Relaxed structures: P-6m2 WN(0001) on P63/mmc Sm(0001)

7 cells of WN(0001) on 4 of Sm(0001), with [1-540] along [11-20]; the film is strained by −3.5% and −3.5% in the plane and +2.7% along its normal. The learned potential PET-MAD placed the film on the substrate, for up to three pairs of terminations. DFT then relaxed up to 6 Å on each side of the interface, with the rest of the substrate held and the rest of the film rigid, and the same atoms of each slab alone.

The interface (28 N, 16 Sm and 28 W atoms), relaxed in r2SCAN+rVV10:
72
Lattice="7.2627 0 0 -3.6313 6.2897 0 0 0 33.6" pbc="T T F"
Sm 0.002 2.089 6.555
Sm 3.633 2.089 6.555
Sm -1.814 5.234 6.555
Sm 1.817 5.234 6.555
Sm 0.005 0.001 9.339
Sm 3.637 0.001 9.339
Sm -1.81 3.146 9.339
Sm 1.821 3.146 9.339
Sm 0.05 4.12 12.249
Sm 1.802 1.062 12.256
Sm 5.332 1.051 12.251
Sm 3.669 4.3 12.255
Sm 7.015 0.224 15.232
Sm 2.106 3.246 15.237
Sm 5.435 3.152 15.24
Sm -0.09 5.989 15.233
N 5.968 1.644 17.049
N 3.859 3.441 17.047
N -0.792 4.369 17.05
N 1.8 5.248 16.971
N 3.34 0.806 17.146
N 1.246 2.514 17.147
N -2.816 6.136 17.144
W 4.92 0.454 18.348
W 3.352 4.944 18.346
W 0.238 1.348 18.395
W 2.835 2.262 18.394
W 5.432 3.152 18.361
W 0.761 4.057 18.351
W -1.303 5.845 18.395
N 3.369 0.758 19.82
N 5.939 1.652 19.793
N 1.274 2.562 19.822
N 3.88 3.462 19.792
N -0.788 4.34 19.797
N 1.803 5.248 19.79
N -2.872 6.135 19.818
W 4.926 0.453 21.302
W 0.238 1.359 21.32
W 2.854 2.265 21.317
W 5.434 3.154 21.317
W 0.772 4.064 21.305
W 3.356 4.949 21.301
W -1.307 5.843 21.319
N 3.362 0.758 22.795
N 5.956 1.657 22.795
N 1.287 2.555 22.795
N 3.881 3.454 22.795
N -0.788 4.353 22.795
N 1.806 5.251 22.795
N -2.863 6.15 22.795
W 4.921 0.461 24.279
W 0.252 1.36 24.279
W 2.846 2.258 24.279
W -1.823 3.157 24.279
W 0.771 4.055 24.279
W 3.365 4.954 24.279
W -1.304 5.852 24.279
N 3.363 0.761 25.706
N 5.957 1.66 25.706
N 1.288 2.558 25.706
N 3.882 3.457 25.706
N -0.787 4.355 25.706
N 1.807 5.254 25.706
N -2.862 6.152 25.706
W 4.919 0.464 27.174
W 0.25 1.363 27.174
W 2.844 2.261 27.174
W 5.438 3.16 27.174
W 0.769 4.058 27.174
W 3.362 4.957 27.174
W -1.306 5.855 27.174

The strained slab of P-6m2 WN(0001) alone (28 N and 28 W atoms), relaxed in r2SCAN+rVV10:
56
Lattice="7.2627 0 0 -3.6313 6.2897 0 0 0 23.04" pbc="T T F"
N 3.344 0.764 6.522
N 5.938 1.662 6.523
N 1.269 2.561 6.523
N 3.863 3.459 6.523
N -0.806 4.358 6.523
N 1.788 5.256 6.523
N -2.881 6.155 6.523
W 4.9 0.463 7.698
W 0.231 1.362 7.699
W 2.825 2.26 7.698
W 5.419 3.159 7.698
W 0.75 4.057 7.699
W 3.344 4.956 7.698
W -1.325 5.854 7.698
N 3.342 0.763 9.222
N 5.936 1.662 9.222
N 1.267 2.56 9.222
N 3.86 3.459 9.222
N -0.809 4.357 9.222
N 1.785 5.256 9.222
N -2.884 6.155 9.222
W 4.896 0.465 10.645
W 0.227 1.363 10.645
W 2.821 2.262 10.645
W 5.415 3.16 10.645
W 0.746 4.059 10.645
W 3.34 4.957 10.645
W -1.329 5.856 10.645
N 3.344 0.76 12.117
N 5.937 1.659 12.117
N 1.268 2.557 12.117
N 3.862 3.456 12.117
N -0.807 4.354 12.117
N 1.787 5.253 12.117
N -2.882 6.151 12.117
W 4.902 0.463 13.601
W 0.233 1.361 13.601
W 2.827 2.26 13.601
W 5.421 3.159 13.601
W 0.752 4.057 13.601
W 3.346 4.956 13.601
W -1.323 5.854 13.601
N 3.344 0.763 15.028
N 5.938 1.661 15.028
N 1.269 2.56 15.028
N 3.863 3.458 15.028
N -0.806 4.357 15.028
N 1.788 5.256 15.028
N -2.881 6.154 15.028
W 4.9 0.466 16.496
W 0.231 1.364 16.496
W 2.825 2.263 16.496
W 5.419 3.161 16.496
W 0.75 4.06 16.496
W 3.344 4.958 16.496
W -1.325 5.857 16.496
